Relaxed surfaces of Ag2In2SeS3 (C2)

Miller indices refer to the conventional cell with roughly a = 13.0 Å, b = 6.0 Å, c = 6.0 Å, beta = 117.0°. A slab's termination, or an adsorbate's site, needn't be the most stable one. Unless it was free, the lattice is the bulk crystal's, which may come from another functional.

A (101) slab (8 Ag, 8 In, 12 S and 4 Se atoms), relaxed in RPBE with the first 16 atoms held:
32
Lattice="6.0721 0 0 0 16.921 0 0 0 20.9044" pbc="T T F"
S 4.459 4.493 9.326
S 4.559 0.345 9.389
In 5.972 2.453 9.364
Ag 6.056 6.567 9.383
Se 4.471 8.806 9.389
Ag 6.056 11.045 9.395
In 5.972 15.159 9.415
S 4.459 13.118 9.452
Ag 3.02 0.308 11.51
Se 1.435 2.547 11.515
Ag 3.02 4.786 11.521
In 2.936 8.9 11.541
S 1.523 11.007 11.515
In 2.936 13.115 11.49
S 1.423 15.155 11.452
S 1.423 6.859 11.578
S 1.417 6.674 7.13
S 1.261 10.857 7.085
Se 1.058 15.115 7.082
S 1.377 2.489 7.319
Ag 2.62 0.061 7.819
In 2.49 4.586 7.827
In 2.421 8.912 7.764
Ag 2.441 12.998 7.775
In 5.458 2.441 13.141
In 5.526 6.766 13.077
Ag 5.656 11.292 13.085
Ag 5.477 15.276 13.129
S 4.413 8.863 13.585
S 4.297 0.496 13.819
S 4.453 4.678 13.775
Se 4.094 13.158 13.822

A (101) slab (8 Ag, 8 In, 12 S and 4 Se atoms), relaxed in RPBE with the first 16 atoms held:
32
Lattice="6.0721 0 0 0 16.921 0 0 0 20.9044" pbc="T T F"
S 1.261 10.857 5.835
Se 1.058 15.115 5.832
S 1.417 6.674 5.88
S 1.377 2.489 6.069
In 2.421 8.912 6.514
Ag 2.441 12.998 6.525
Ag 2.62 0.061 6.569
In 2.49 4.586 6.577
S 4.559 0.345 8.139
In 5.972 2.453 8.114
S 4.459 4.493 8.076
Ag 6.056 6.567 8.133
Se 4.471 8.806 8.139
Ag 6.056 11.045 8.145
S 4.459 13.118 8.202
In 5.972 15.159 8.165
S 1.57 6.806 10.239
Se 1.441 2.512 10.272
S 1.54 11.022 10.262
S 1.392 15.166 10.262
In 2.989 9.018 10.366
In 3.043 13.189 10.354
Ag 3.239 0.107 10.464
Ag 3.095 4.671 10.491
In 5.66 6.751 11.704
In 5.517 2.457 11.933
Ag 5.713 11.267 11.882
Ag 5.502 15.305 11.982
S 4.521 8.817 12.343
S 4.596 4.718 12.599
S 4.363 0.539 12.724
Se 4.172 13.14 12.677

A (101) slab with C added as an adsorbate (8 Ag, 1 C, 8 In, 12 S and 4 Se atoms), relaxed in RPBE with the first 16 atoms held:
33
Lattice="6.0721 0 0 0 16.921 0 0 0 20.9044" pbc="T T F"
S 1.261 10.857 5.835
Se 1.058 15.115 5.832
S 1.417 6.674 5.88
S 1.377 2.489 6.069
In 2.421 8.912 6.514
Ag 2.441 12.998 6.525
Ag 2.62 0.061 6.569
In 2.49 4.586 6.577
S 4.559 0.345 8.139
In 5.972 2.453 8.114
S 4.459 4.493 8.076
Ag 6.056 6.567 8.133
Se 4.471 8.806 8.139
Ag 6.056 11.045 8.145
S 4.459 13.118 8.202
In 5.972 15.159 8.165
S 1.429 15.149 10.233
Se 1.44 2.511 10.266
S 1.495 6.871 10.255
In 2.981 9.138 10.417
C 1.941 11.14 10.383
In 3.052 13.127 10.396
Ag 3.284 0.073 10.478
Ag 3.022 4.722 10.512
S 0.309 11.222 10.606
In 5.685 6.701 11.802
In 5.515 2.408 11.92
Ag 5.628 15.223 11.953
S 4.565 4.65 12.592
S 4.183 8.462 12.624
S 4.396 0.479 12.725
Ag 4.627 10.901 12.781
Se 3.987 13.335 12.847

A (101) slab with C added as an adsorbate (8 Ag, 1 C, 8 In, 12 S and 4 Se atoms), relaxed in RPBE with the first 16 atoms held:
33
Lattice="6.0721 0 0 0 16.921 0 0 0 20.9044" pbc="T T F"
S 1.261 10.857 5.835
Se 1.058 15.115 5.832
S 1.417 6.674 5.88
S 1.377 2.489 6.069
In 2.421 8.912 6.514
Ag 2.441 12.998 6.525
Ag 2.62 0.061 6.569
In 2.49 4.586 6.577
S 4.559 0.345 8.139
In 5.972 2.453 8.114
S 4.459 4.493 8.076
Ag 6.056 6.567 8.133
Se 4.471 8.806 8.139
Ag 6.056 11.045 8.145
S 4.459 13.118 8.202
In 5.972 15.159 8.165
S 1.517 11.071 10.21
S 1.415 15.138 10.239
S 1.504 6.945 10.319
In 2.953 9.048 10.334
In 3.057 13.151 10.347
Ag 3.306 0.051 10.409
Se 1.374 2.352 10.367
In 5.42 1.72 11.841
Ag 1.816 4.607 11.908
In 5.655 7.194 11.931
Ag 5.817 11.537 11.856
Ag 5.679 14.794 11.941
S 4.36 9.158 12.418
S 4.434 4.14 12.457
C 5.813 5.06 12.487
Se 3.966 13.022 12.778
S 4.242 16.854 12.794

A (101) slab with C added as an adsorbate (8 Ag, 1 C, 8 In, 12 S and 4 Se atoms), relaxed in RPBE with the first 16 atoms held:
33
Lattice="6.0721 0 0 0 16.921 0 0 0 20.9044" pbc="T T F"
S 1.261 10.857 5.835
Se 1.058 15.115 5.832
S 1.417 6.674 5.88
S 1.377 2.489 6.069
In 2.421 8.912 6.514
Ag 2.441 12.998 6.525
Ag 2.62 0.061 6.569
In 2.49 4.586 6.577
S 4.559 0.345 8.139
In 5.972 2.453 8.114
S 4.459 4.493 8.076
Ag 6.056 6.567 8.133
Se 4.471 8.806 8.139
Ag 6.056 11.045 8.145
S 4.459 13.118 8.202
In 5.972 15.159 8.165
S 1.588 6.72 10.215
Se 1.368 2.533 10.323
In 2.975 8.972 10.336
S 1.345 15.162 10.258
Ag 3.152 0.094 10.363
Ag 3.153 4.613 10.439
S 1.527 10.93 10.363
In 3.366 13.28 10.703
In 5.675 6.667 11.636
Ag 5.757 16.069 11.719
In 5.419 2.499 11.944
S 4.482 8.66 12.358
Ag 0.272 10.625 12.462
S 4.532 4.728 12.642
S 4.174 0.629 12.776
C 5.641 11.855 13.964
Se 4.474 13.086 13.993

A (101) slab with C added as an adsorbate (8 Ag, 1 C, 8 In, 12 S and 4 Se atoms), relaxed in RPBE with the first 16 atoms held:
33
Lattice="6.0721 0 0 0 16.921 0 0 0 20.9044" pbc="T T F"
S 1.261 10.857 5.835
Se 1.058 15.115 5.832
S 1.417 6.674 5.88
S 1.377 2.489 6.069
In 2.421 8.912 6.514
Ag 2.441 12.998 6.525
Ag 2.62 0.061 6.569
In 2.49 4.586 6.577
S 4.559 0.345 8.139
In 5.972 2.453 8.114
S 4.459 4.493 8.076
Ag 6.056 6.567 8.133
Se 4.471 8.806 8.139
Ag 6.056 11.045 8.145
S 4.459 13.118 8.202
In 5.972 15.159 8.165
S 1.51 15.198 10.182
Se 1.352 2.456 10.318
S 1.531 6.813 10.264
In 2.907 8.985 10.323
S 1.503 11.039 10.272
In 3.045 13.137 10.317
Ag 3.285 0.532 10.431
Ag 3.232 4.308 10.506
In 5.591 6.856 11.693
Ag 5.961 14.297 11.704
Ag 5.639 11.201 11.899
S 4.421 8.911 12.329
C 3.964 0.356 12.368
S 4.648 4.81 12.539
Se 4.041 13.1 12.74
In 0.833 3.277 13.034
S 4.23 0.428 13.893

A (101) slab (8 Ag, 8 In, 12 S and 4 Se atoms), relaxed in RPBE with the first 16 atoms held:
32
Lattice="6.0721 0 0 0 16.921 0 0 0 20.9044" pbc="T T F"
S 1.261 10.857 5.835
Se 1.058 15.115 5.832
S 1.417 6.674 5.88
S 1.377 2.489 6.069
In 2.421 8.912 6.514
Ag 2.441 12.998 6.525
Ag 2.62 0.061 6.569
In 2.49 4.586 6.577
S 4.559 0.345 8.139
In 5.972 2.453 8.114
S 4.459 4.493 8.076
Ag 6.056 6.567 8.133
Se 4.471 8.806 8.139
Ag 6.056 11.045 8.145
S 4.459 13.118 8.202
In 5.972 15.159 8.165
S 1.564 6.784 10.235
S 1.587 11.011 10.227
Se 1.439 2.502 10.27
S 1.392 15.164 10.264
In 3.013 8.981 10.393
In 3.061 13.196 10.354
Ag 3.252 0.094 10.466
Ag 3.097 4.652 10.505
In 5.665 6.733 11.711
Ag 5.909 11.6 11.829
In 5.517 2.454 11.93
Ag 5.506 15.313 11.983
S 4.502 8.756 12.37
S 4.6 4.703 12.611
S 4.352 0.548 12.728
Se 4.14 13.16 12.706

A (101) slab with O added as an adsorbate (8 Ag, 8 In, 1 O, 12 S and 4 Se atoms), relaxed in RPBE with the first 16 atoms held:
33
Lattice="6.0721 0 0 0 16.921 0 0 0 20.9044" pbc="T T F"
S 1.261 10.857 5.835
Se 1.058 15.115 5.832
S 1.417 6.674 5.88
S 1.377 2.489 6.069
In 2.421 8.912 6.514
Ag 2.441 12.998 6.525
Ag 2.62 0.061 6.569
In 2.49 4.586 6.577
S 4.559 0.345 8.139
In 5.972 2.453 8.114
S 4.459 4.493 8.076
Ag 6.056 6.567 8.133
Se 4.471 8.806 8.139
Ag 6.056 11.045 8.145
S 4.459 13.118 8.202
In 5.972 15.159 8.165
S 1.56 6.832 10.235
S 1.509 15.238 10.184
Se 1.404 2.599 10.257
S 1.519 11.033 10.279
In 3.035 13.174 10.327
In 2.972 9.018 10.358
Ag 3.606 0.562 10.487
Ag 3.116 4.697 10.569
In 5.672 6.774 11.733
Ag 5.947 14.358 11.71
Ag 5.658 11.217 11.922
In 5.564 2.451 12.08
S 4.498 8.845 12.342
S 4.601 4.797 12.647
Se 4.055 13.104 12.735
S 3.671 0.913 12.975
O 2.46 1.76 13.405

A (101) slab with O added as an adsorbate (8 Ag, 8 In, 1 O, 12 S and 4 Se atoms), relaxed in RPBE with the first 16 atoms held:
33
Lattice="6.0721 0 0 0 16.921 0 0 0 20.9044" pbc="T T F"
S 1.261 10.857 5.835
Se 1.058 15.115 5.832
S 1.417 6.674 5.88
S 1.377 2.489 6.069
In 2.421 8.912 6.514
Ag 2.441 12.998 6.525
Ag 2.62 0.061 6.569
In 2.49 4.586 6.577
S 4.559 0.345 8.139
In 5.972 2.453 8.114
S 4.459 4.493 8.076
Ag 6.056 6.567 8.133
Se 4.471 8.806 8.139
Ag 6.056 11.045 8.145
S 4.459 13.118 8.202
In 5.972 15.159 8.165
Se 1.509 2.564 10.233
S 1.515 11.044 10.237
S 1.399 15.162 10.249
S 1.583 6.825 10.261
In 2.963 9.045 10.346
In 3.044 13.174 10.349
Ag 3.281 0.083 10.422
Ag 3.255 4.78 10.666
In 5.643 6.9 11.707
Ag 5.72 11.315 11.876
Ag 5.549 15.099 11.939
In 5.809 2.012 12.008
S 4.468 8.951 12.332
S 4.347 0.321 12.725
Se 4.083 13.083 12.713
S 4.59 4.941 12.864
O 5.716 3.816 13.165

A (101) slab with O added as an adsorbate (8 Ag, 8 In, 1 O, 12 S and 4 Se atoms), relaxed in RPBE with the first 16 atoms held:
33
Lattice="6.0721 0 0 0 16.921 0 0 0 20.9044" pbc="T T F"
S 1.261 10.857 5.835
Se 1.058 15.115 5.832
S 1.417 6.674 5.88
S 1.377 2.489 6.069
In 2.421 8.912 6.514
Ag 2.441 12.998 6.525
Ag 2.62 0.061 6.569
In 2.49 4.586 6.577
S 4.559 0.345 8.139
In 5.972 2.453 8.114
S 4.459 4.493 8.076
Ag 6.056 6.567 8.133
Se 4.471 8.806 8.139
Ag 6.056 11.045 8.145
S 4.459 13.118 8.202
In 5.972 15.159 8.165
S 1.553 6.855 10.236
S 1.522 11.046 10.238
S 1.497 15.228 10.201
Se 1.372 2.544 10.319
In 3.049 13.189 10.338
In 2.979 9.051 10.357
Ag 3.44 0.375 10.528
Ag 3.045 4.657 10.474
In 5.645 6.866 11.696
Ag 5.918 14.439 11.827
In 5.292 2.608 11.867
Ag 5.726 11.332 11.879
S 4.507 8.928 12.336
S 4.496 4.906 12.6
Se 4.012 13.04 12.746
S 4.189 0.62 12.984
O 5.269 16.491 13.309

A (101) slab with O added as an adsorbate (8 Ag, 8 In, 1 O, 12 S and 4 Se atoms), relaxed in RPBE with the first 16 atoms held:
33
Lattice="6.0721 0 0 0 16.921 0 0 0 20.9044" pbc="T T F"
S 1.261 10.857 5.835
Se 1.058 15.115 5.832
S 1.417 6.674 5.88
S 1.377 2.489 6.069
In 2.421 8.912 6.514
Ag 2.441 12.998 6.525
Ag 2.62 0.061 6.569
In 2.49 4.586 6.577
S 4.559 0.345 8.139
In 5.972 2.453 8.114
S 4.459 4.493 8.076
Ag 6.056 6.567 8.133
Se 4.471 8.806 8.139
Ag 6.056 11.045 8.145
S 4.459 13.118 8.202
In 5.972 15.159 8.165
S 1.543 6.784 10.235
S 1.51 10.957 10.233
In 2.927 13.136 10.231
Se 1.438 2.493 10.266
S 1.394 15.182 10.263
In 3.02 8.98 10.405
Ag 3.3 0.07 10.47
Ag 3.062 4.661 10.547
In 5.653 6.749 11.724
In 5.503 2.484 11.912
O 3.349 12.691 12.225
Ag 5.649 15.37 12.17
Ag 0.502 11.871 12.287
S 4.439 8.721 12.406
S 4.595 4.71 12.624
S 4.371 0.552 12.717
Se 4.735 13.211 13.334

A (101) slab (8 Ag, 8 In, 12 S and 4 Se atoms), relaxed in r2SCAN+rVV10 with the first 16 atoms held:
32
Lattice="5.8786 0 0 0 16.4505 0 0 0 20.696" pbc="T T F"
S 4.394 0.402 9.314
In 5.786 2.45 9.307
S 4.298 4.432 9.268
Ag 5.866 6.408 9.313
Se 4.371 8.627 9.314
Ag 5.866 10.846 9.315
In 5.786 14.804 9.321
S 4.298 12.822 9.36
S 1.359 14.814 11.336
Ag 2.927 0.34 11.381
Se 1.432 2.558 11.382
Ag 2.927 4.777 11.383
S 1.359 6.753 11.428
In 2.847 8.736 11.389
S 1.455 10.784 11.382
In 2.847 12.832 11.375
S 1.153 10.651 7.021
Se 0.985 14.78 7.017
S 1.334 6.611 7.09
S 1.301 2.492 7.266
In 2.358 4.564 7.811
In 2.331 8.79 7.764
Ag 2.3 12.715 7.83
Ag 2.433 0.192 7.866
Ag 5.372 10.993 12.83
In 5.27 2.396 12.932
In 5.297 6.621 12.885
Ag 5.239 14.921 12.866
S 4.24 8.693 13.43
S 4.274 4.574 13.606
S 4.093 0.534 13.675
Se 3.924 12.856 13.679

A (101) slab with H added as an adsorbate (8 Ag, 1 H, 8 In, 12 S and 4 Se atoms, net moment 0.3 μB), relaxed in r2SCAN+rVV10 with the first 16 atoms held:
33
Lattice="5.8786 0 0 0 16.4505 0 0 0 20.696" pbc="T T F"
S 1.334 6.611 5.84
S 1.153 10.651 5.771
Se 0.985 14.78 5.767
S 1.301 2.492 6.016
In 2.331 8.79 6.514
Ag 2.433 0.192 6.616
In 2.358 4.564 6.561
Ag 2.3 12.715 6.58
S 4.298 4.432 8.018
S 4.394 0.402 8.064
In 5.786 2.45 8.057
Ag 5.866 6.408 8.063
Se 4.371 8.627 8.064
Ag 5.866 10.846 8.065
S 4.298 12.822 8.11
In 5.786 14.804 8.071
S 1.53 6.647 10.101
S 1.462 10.78 10.117
S 1.447 14.877 10.081
In 2.888 8.799 10.236
In 2.955 12.839 10.21
Ag 3.087 0.459 10.261
Se 1.318 2.577 10.251
Ag 3.1 4.641 10.363
In 4.834 2.577 11.397
In 5.321 6.546 11.405
Ag 5.736 13.91 11.549
Ag 5.427 10.929 11.667
S 4.351 8.637 12.199
H 5.221 16.304 12.292
Se 3.852 12.744 12.604
S 4.126 0.551 12.666
S 4.372 4.685 12.653

A (101) slab with H added as an adsorbate (8 Ag, 1 H, 8 In, 12 S and 4 Se atoms, net moment 1 μB), relaxed in r2SCAN+rVV10 with the first 16 atoms held:
33
Lattice="5.8786 0 0 0 16.4505 0 0 0 20.696" pbc="T T F"
S 1.334 6.611 5.84
S 1.153 10.651 5.771
Se 0.985 14.78 5.767
S 1.301 2.492 6.016
In 2.331 8.79 6.514
Ag 2.433 0.192 6.616
In 2.358 4.564 6.561
Ag 2.3 12.715 6.58
S 4.298 4.432 8.018
S 4.394 0.402 8.064
In 5.786 2.45 8.057
Ag 5.866 6.408 8.063
Se 4.371 8.627 8.064
Ag 5.866 10.846 8.065
S 4.298 12.822 8.11
In 5.786 14.804 8.071
S 1.399 6.738 10.117
S 1.553 10.735 10.126
S 1.406 14.816 10.08
Se 1.353 2.595 10.188
In 2.955 12.805 10.219
Ag 3.068 0.35 10.263
Ag 3.037 4.785 10.273
In 2.963 8.669 10.279
Ag 5.445 10.955 11.624
Ag 5.477 15.416 11.58
In 5.192 2.7 11.768
S 4.409 8.745 12.231
In 0.095 6.788 12.282
Se 4.341 13.11 12.333
S 4.343 4.861 12.401
S 4.109 0.726 12.538
H 1.165 6.844 13.623

A (101) slab with H added as an adsorbate (8 Ag, 1 H, 8 In, 12 S and 4 Se atoms, net moment 1 μB), relaxed in r2SCAN+rVV10 with the first 16 atoms held:
33
Lattice="5.8786 0 0 0 16.4505 0 0 0 20.696" pbc="T T F"
S 1.334 6.611 5.84
S 1.153 10.651 5.771
Se 0.985 14.78 5.767
S 1.301 2.492 6.016
In 2.331 8.79 6.514
Ag 2.433 0.192 6.616
In 2.358 4.564 6.561
Ag 2.3 12.715 6.58
S 4.298 4.432 8.018
S 4.394 0.402 8.064
In 5.786 2.45 8.057
Ag 5.866 6.408 8.063
Se 4.371 8.627 8.064
Ag 5.866 10.846 8.065
S 4.298 12.822 8.11
In 5.786 14.804 8.071
Se 1.425 2.595 10.125
S 1.377 6.766 10.105
S 1.541 10.756 10.136
S 1.373 14.877 10.124
In 2.916 12.87 10.218
Ag 3.076 0.374 10.301
Ag 2.91 4.788 10.27
In 2.936 8.701 10.289
H 4.481 4.927 11.076
Ag 5.415 10.683 11.641
Ag 5.296 15.348 11.679
In 5.507 6.293 11.879
In 5.645 2.894 12.144
S 4.375 8.47 12.266
Se 4.426 12.963 12.264
S 4.252 0.987 12.448
S 0.543 4.729 13.512

A (101) slab (8 Ag, 8 In, 12 S and 4 Se atoms), relaxed in r2SCAN+rVV10 with the first 16 atoms held:
32
Lattice="5.8786 0 0 0 16.4505 0 0 0 20.696" pbc="T T F"
S 1.334 6.611 5.84
S 1.153 10.651 5.771
Se 0.985 14.78 5.767
S 1.301 2.492 6.016
In 2.331 8.79 6.514
Ag 2.433 0.192 6.616
In 2.358 4.564 6.561
Ag 2.3 12.715 6.58
S 4.298 4.432 8.018
S 4.394 0.402 8.064
In 5.786 2.45 8.057
Ag 5.866 6.408 8.063
Se 4.371 8.627 8.064
Ag 5.866 10.846 8.065
S 4.298 12.822 8.11
In 5.786 14.804 8.071
S 1.584 6.64 10.067
S 1.503 10.768 10.084
S 1.319 14.828 10.137
Se 1.414 2.513 10.161
In 2.936 8.827 10.247
In 2.939 12.895 10.229
Ag 3.152 0.194 10.28
Ag 3.133 4.59 10.35
In 5.499 6.568 11.487
Ag 5.505 11.053 11.603
In 5.297 2.39 11.742
Ag 5.238 14.945 11.725
S 4.429 8.608 12.174
S 4.481 4.615 12.486
Se 3.975 12.809 12.529
S 4.104 0.568 12.578

A (101) slab (8 Ag, 8 In, 12 S and 4 Se atoms), relaxed in HSE06+D4 with the first 16 atoms held:
32
Lattice="5.8786 0 0 0 16.4505 0 0 0 20.696" pbc="T T F"
S 1.334 6.611 5.84
S 1.153 10.651 5.771
Se 0.985 14.78 5.767
S 1.301 2.492 6.016
In 2.331 8.79 6.514
Ag 2.433 0.192 6.616
In 2.358 4.564 6.561
Ag 2.3 12.715 6.58
S 4.298 4.432 8.018
S 4.394 0.402 8.064
In 5.786 2.45 8.057
Ag 5.866 6.408 8.063
Se 4.371 8.627 8.064
Ag 5.866 10.846 8.065
S 4.298 12.822 8.11
In 5.786 14.804 8.071
S 1.58 6.711 10.049
Se 1.418 2.535 10.135
S 1.514 10.806 10.083
S 1.344 14.847 10.101
In 2.939 8.875 10.224
In 2.949 12.924 10.209
Ag 3.118 0.259 10.275
Ag 3.056 4.636 10.319
In 5.522 6.628 11.469
Ag 5.53 11.089 11.64
In 5.333 2.444 11.735
Ag 5.325 14.97 11.742
S 4.414 8.634 12.151
S 4.491 4.67 12.408
S 4.149 0.622 12.545
Se 3.985 12.871 12.498

A (101) slab with H added as an adsorbate (8 Ag, 1 H, 8 In, 12 S and 4 Se atoms), relaxed in HSE06+D4 with the first 16 atoms held:
33
Lattice="5.8786 0 0 0 16.4505 0 0 0 20.696" pbc="T T F"
S 1.334 6.611 5.84
S 1.153 10.651 5.771
Se 0.985 14.78 5.767
S 1.301 2.492 6.016
In 2.331 8.79 6.514
Ag 2.433 0.192 6.616
In 2.358 4.564 6.561
Ag 2.3 12.715 6.58
S 4.298 4.432 8.018
S 4.394 0.402 8.064
In 5.786 2.45 8.057
Ag 5.866 6.408 8.063
Se 4.371 8.627 8.064
Ag 5.866 10.846 8.065
S 4.298 12.822 8.11
In 5.786 14.804 8.071
S 1.516 6.683 10.096
S 1.476 10.783 10.111
S 1.456 14.851 10.055
Ag 3.056 0.43 10.245
Se 1.32 2.578 10.234
In 2.893 8.811 10.214
In 2.962 12.83 10.187
Ag 3.046 4.66 10.322
In 4.856 2.616 11.379
In 5.376 6.596 11.451
Ag 5.769 13.935 11.57
Ag 5.462 10.887 11.701
S 4.317 8.637 12.197
H 5.242 16.388 12.287
S 4.129 0.612 12.637
S 4.364 4.726 12.587
Se 3.873 12.742 12.562

A (101) slab with H added as an adsorbate (8 Ag, 1 H, 8 In, 12 S and 4 Se atoms, net moment 1 μB), relaxed in HSE06+D4 with the first 16 atoms held:
33
Lattice="5.8786 0 0 0 16.4505 0 0 0 20.696" pbc="T T F"
S 1.334 6.611 5.84
S 1.153 10.651 5.771
Se 0.985 14.78 5.767
S 1.301 2.492 6.016
In 2.331 8.79 6.514
Ag 2.433 0.192 6.616
In 2.358 4.564 6.561
Ag 2.3 12.715 6.58
S 4.298 4.432 8.018
S 4.394 0.402 8.064
In 5.786 2.45 8.057
Ag 5.866 6.408 8.063
Se 4.371 8.627 8.064
Ag 5.866 10.846 8.065
S 4.298 12.822 8.11
In 5.786 14.804 8.071
S 1.383 6.785 10.119
S 1.573 10.747 10.139
S 1.399 14.788 10.084
Ag 3.003 0.377 10.221
Se 1.345 2.624 10.176
Ag 2.999 4.826 10.244
In 2.952 12.8 10.165
In 2.969 8.68 10.256
Ag 5.473 10.919 11.65
Ag 5.565 15.502 11.592
In 5.208 2.731 11.757
S 4.378 8.749 12.225
Se 4.423 13.143 12.243
In 0.079 6.817 12.267
S 4.348 4.88 12.359
S 4.118 0.753 12.49
H 1.129 6.872 13.621
